Relaxed structures from a DFT study of Fe on Si's site in SiC (P63mc); 4H polytype, on the hexagonal site of Si

They can include metastable forms, forms that only their symmetry keeps from distorting, and reference structures, such as a clean host or a free molecule. Many lattices were held, and may come from another functional. Learned potentials proposed many of the starting structures, and made any amorphous part.

A supercell with the defect (80 C, 1 Fe and 79 Si atoms, charge +1, net moment 3 μB), relaxed in HSE06:
160
Lattice="-6.1558 10.6622 0 7.6948 -2.6655 -10.0772 -12.3116 -5.3311 0" pbc="T T T"
C -6.157 -5.373 -8.241
C -3.073 -5.334 -8.189
C -1.545 -2.663 -8.188
C 1.535 -2.665 -8.188
C 4.621 -2.659 -8.19
C -7.733 -2.644 -8.239
C -4.579 -2.644 -8.228
C -9.235 -0.004 -8.192
C -6.155 0.007 -8.189
C -3.08 -0.006 -8.188
C -0.004 -0.001 -8.188
C 3.072 -0.003 -8.192
C -10.778 2.666 -8.193
C -7.694 2.666 -8.188
C -4.614 2.668 -8.188
C -1.536 2.663 -8.188
C 1.544 2.666 -8.19
C -6.155 5.332 -8.187
C -3.074 5.334 -8.188
C 0.002 5.331 -8.187
Si -0.001 -3.559 -7.554
Si -1.542 -0.89 -7.552
Si 1.529 -0.894 -7.556
Si -9.225 1.782 -7.551
Si -6.154 1.786 -7.555
Si -3.081 1.779 -7.555
Si -0.003 1.772 -7.556
Si -7.687 4.439 -7.555
Si -4.615 4.445 -7.558
Si -1.54 4.443 -7.558
Si 1.537 4.441 -7.554
Si -3.083 7.108 -7.556
Si -0.003 7.106 -7.554
Si -4.594 -6.215 -7.541
Fe -6.161 -3.558 -7.538
Si -3.066 -3.576 -7.537
Si -7.679 -0.867 -7.538
Si -4.63 -0.866 -7.537
Si 4.591 -0.889 -7.545
Si 3.062 1.755 -7.543
C -7.695 -6.217 -5.66
C -9.233 -3.554 -5.659
C -3.077 -3.554 -5.654
C -10.772 -0.889 -5.663
C -7.695 -0.886 -5.657
C -4.618 -0.886 -5.655
C -1.54 -0.888 -5.66
C 1.539 -0.888 -5.663
C -12.313 1.779 -5.663
C -9.235 1.778 -5.662
C -6.158 1.777 -5.662
C -3.08 1.777 -5.663
C 0 1.776 -5.664
C -10.773 4.444 -5.659
C -7.697 4.443 -5.662
C -4.619 4.443 -5.664
C -1.54 4.443 -5.665
C -6.157 7.108 -5.662
C -3.079 7.11 -5.664
C -6.149 -3.547 -5.594
Si -9.235 -5.331 -5.032
Si -6.154 -5.335 -5.025
Si -7.7 -2.659 -5.024
Si -4.606 -2.657 -5.018
Si -1.534 -2.663 -5.033
Si -9.237 0.003 -5.036
Si -6.156 0.005 -5.029
Si -3.075 0.004 -5.036
Si 0.001 0.001 -5.04
Si -10.774 2.664 -5.037
Si -7.695 2.667 -5.036
Si -4.618 2.667 -5.041
Si -1.539 2.667 -5.045
Si 1.537 2.667 -5.039
Si -9.231 5.331 -5.029
Si -6.156 5.331 -5.039
Si -3.079 5.332 -5.045
Si -0.001 5.331 -5.044
Si -4.616 7.998 -5.04
Si -1.539 7.996 -5.04
C -10.771 -2.667 -3.152
C -12.312 0 -3.155
C 0.002 -0.001 -3.151
C -13.851 2.667 -3.152
C -4.62 2.663 -3.153
C -1.539 2.664 -3.156
C -6.158 5.329 -3.151
C -3.079 5.331 -3.156
C -4.616 7.997 -3.151
C -9.233 -5.331 -3.147
C -7.699 -2.663 -3.139
C -4.61 -2.661 -3.134
C -9.234 -0.001 -3.148
C -6.157 0 -3.145
C -3.079 -0.001 -3.149
C -10.774 2.666 -3.149
C -7.696 2.665 -3.148
C -12.311 5.327 -3.14
C -9.234 5.33 -3.144
C -7.693 7.997 -3.146
Si -10.772 -4.443 -2.521
Si -7.694 -4.442 -2.516
Si -12.309 -1.779 -2.535
Si -9.236 -1.775 -2.516
Si -6.154 -1.776 -2.514
Si -3.072 -1.774 -2.512
Si -13.851 0.891 -2.535
Si -10.772 0.889 -2.527
Si -7.695 0.889 -2.517
Si -4.616 0.889 -2.52
Si -1.538 0.886 -2.531
Si -15.389 3.554 -2.521
Si -12.311 3.552 -2.517
Si -9.233 3.553 -2.518
Si -6.157 3.553 -2.522
Si -3.081 3.552 -2.537
Si -10.771 6.22 -2.514
Si -7.693 6.22 -2.518
Si -4.619 6.22 -2.532
Si -6.154 8.885 -2.521
C -10.771 -4.442 -0.623
C -12.309 -1.781 -0.638
C -9.235 -1.777 -0.62
C -6.155 -1.777 -0.619
C -13.851 0.892 -0.638
C -10.771 0.889 -0.628
C -7.697 0.887 -0.621
C -4.617 0.888 -0.623
C -1.538 0.882 -0.635
C -15.388 3.554 -0.623
C -12.311 3.553 -0.62
C -9.235 3.552 -0.621
C -6.157 3.553 -0.624
C -3.082 3.55 -0.64
C -13.849 6.22 -0.62
C -10.771 6.22 -0.619
C -7.693 6.219 -0.621
C -4.621 6.221 -0.634
C -9.229 8.887 -0.617
C -6.153 8.885 -0.622
Si -10.771 -2.668 -0.007
Si -7.694 -2.666 -0.001
Si -12.32 -0.006 -0.044
Si -9.237 -0.003 -0.004
Si -6.158 -0.002 -0.002
Si -3.079 0.001 -0.006
Si 0.001 0 -0.01
Si -13.851 2.667 -0.007
Si -10.776 2.664 -0.004
Si -7.698 2.663 -0.002
Si -4.622 2.662 -0.009
Si -1.541 2.665 -0.05
Si -15.388 5.331 -0.003
Si -12.311 5.332 -0.002
Si -9.234 5.329 -0.002
Si -6.156 5.328 -0.007
Si -3.077 5.327 -0.049
Si -10.772 7.997 -0.001
Si -7.693 7.996 -0.001
Si -4.614 7.995 -0.009

A supercell with the defect (80 C, 1 Fe and 79 Si atoms, charge +1, net moment 1 μB), relaxed in HSE06:
160
Lattice="-6.1558 10.6622 0 7.6948 -2.6655 -10.0772 -12.3116 -5.3311 0" pbc="T T T"
C -6.149 -5.339 -8.198
C -3.07 -5.334 -8.188
C -7.709 -2.658 -8.184
C -4.604 -2.667 -8.193
C -1.541 -2.665 -8.188
C 1.536 -2.667 -8.19
C 4.62 -2.658 -8.19
C -9.234 -0.002 -8.189
C -6.154 0.008 -8.19
C -3.081 -0.005 -8.189
C -0.004 -0.001 -8.187
C 3.07 -0.004 -8.189
C -10.776 2.667 -8.19
C -7.693 2.667 -8.189
C -4.614 2.669 -8.19
C -1.537 2.664 -8.19
C 1.542 2.665 -8.188
C -6.153 5.331 -8.19
C -3.075 5.334 -8.19
C 0.001 5.332 -8.189
Fe -6.161 -3.553 -7.573
Si 0.001 -3.558 -7.556
Si -1.541 -0.889 -7.555
Si 1.528 -0.895 -7.556
Si -9.228 1.781 -7.553
Si -6.154 1.787 -7.557
Si -3.08 1.78 -7.557
Si -0.004 1.773 -7.556
Si -7.686 4.439 -7.557
Si -4.615 4.445 -7.559
Si -1.539 4.443 -7.559
Si 1.537 4.441 -7.555
Si -3.083 7.108 -7.557
Si -0.002 7.108 -7.555
Si -4.592 -6.219 -7.541
Si -3.061 -3.573 -7.541
Si -7.683 -0.863 -7.542
Si -4.628 -0.868 -7.543
Si 4.591 -0.888 -7.544
Si 3.058 1.756 -7.543
C -7.702 -6.224 -5.66
C -9.243 -3.556 -5.659
C -6.159 -3.551 -5.666
C -3.071 -3.556 -5.657
C -10.774 -0.888 -5.662
C -7.698 -0.879 -5.658
C -4.616 -0.879 -5.658
C -1.541 -0.889 -5.66
C 1.536 -0.889 -5.661
C -12.313 1.778 -5.662
C -9.234 1.779 -5.662
C -6.158 1.779 -5.663
C -3.08 1.78 -5.663
C -0.003 1.776 -5.663
C -10.768 4.439 -5.657
C -7.694 4.442 -5.662
C -4.618 4.443 -5.664
C -1.54 4.443 -5.664
C -6.155 7.107 -5.662
C -3.08 7.107 -5.663
Si -6.158 -5.352 -5.048
Si -7.716 -2.652 -5.047
Si -1.531 -2.663 -5.034
Si -4.596 -2.649 -5.048
Si -9.24 0.006 -5.036
Si -6.156 0.009 -5.031
Si -3.072 0.008 -5.036
Si -0.001 0.001 -5.038
Si 3.071 -0.002 -5.032
Si -10.772 2.661 -5.036
Si -7.694 2.667 -5.036
Si -4.618 2.668 -5.041
Si -1.54 2.668 -5.043
Si 1.531 2.667 -5.038
Si -9.227 5.329 -5.03
Si -6.154 5.332 -5.038
Si -3.079 5.331 -5.043
Si -0.002 5.332 -5.042
Si -4.617 7.996 -5.038
Si -1.542 7.991 -5.038
C -10.773 -2.666 -3.15
C -7.691 -2.667 -3.159
C -4.62 -2.667 -3.158
C -12.312 0 -3.151
C -13.851 2.666 -3.15
C -4.619 2.665 -3.151
C -1.54 2.666 -3.151
C -12.311 5.335 -3.158
C -3.078 5.331 -3.152
C -9.235 -5.332 -3.147
C -9.235 0.001 -3.147
C -6.157 0.002 -3.147
C -3.078 0.001 -3.148
C 0 0 -3.148
C -10.773 2.665 -3.147
C -7.696 2.665 -3.148
C -9.232 5.33 -3.146
C -6.155 5.331 -3.148
C -7.693 7.997 -3.147
C -4.617 7.996 -3.147
Si -10.773 -4.442 -2.52
Si -7.695 -4.443 -2.523
Si -12.31 -1.777 -2.528
Si -9.235 -1.776 -2.523
Si -6.154 -1.775 -2.523
Si -3.074 -1.775 -2.522
Si -13.85 0.89 -2.529
Si -10.774 0.888 -2.52
Si -7.695 0.89 -2.517
Si -4.617 0.89 -2.52
Si -1.538 0.89 -2.524
Si -15.39 3.554 -2.519
Si -12.311 3.553 -2.523
Si -9.233 3.553 -2.517
Si -6.156 3.554 -2.52
Si -3.081 3.553 -2.531
Si -10.77 6.22 -2.523
Si -7.692 6.22 -2.518
Si -4.616 6.219 -2.524
Si -6.155 8.886 -2.518
C -10.771 -4.442 -0.623
C -12.309 -1.778 -0.63
C -9.231 -1.778 -0.625
C -6.154 -1.777 -0.627
C -13.85 0.891 -0.629
C -10.774 0.887 -0.619
C -7.696 0.888 -0.622
C -4.617 0.889 -0.623
C -1.538 0.889 -0.622
C -15.388 3.554 -0.623
C -12.311 3.556 -0.625
C -9.234 3.552 -0.622
C -6.156 3.553 -0.622
C -3.081 3.552 -0.631
C -13.848 6.22 -0.627
C -10.771 6.221 -0.627
C -7.692 6.219 -0.622
C -4.614 6.218 -0.618
C -9.233 8.886 -0.626
C -6.154 8.885 -0.621
Si -10.769 -2.668 -0.006
Si -7.692 -2.667 -0.004
Si -12.32 -0.005 -0.027
Si -9.234 -0.003 -0.002
Si -6.158 -0.002 -0.004
Si -3.081 0.001 -0.005
Si 0.002 0 -0.004
Si -13.85 2.67 -0.006
Si -10.775 2.666 -0.003
Si -7.697 2.664 -0.001
Si -4.623 2.662 -0.005
Si -1.54 2.673 -0.033
Si -15.388 5.331 -0.004
Si -12.31 5.333 -0.004
Si -9.234 5.33 -0.003
Si -6.157 5.327 -0.002
Si -3.068 5.324 -0.03
Si -10.773 7.997 -0.004
Si -7.694 7.996 -0.002
Si -4.615 7.997 -0.004
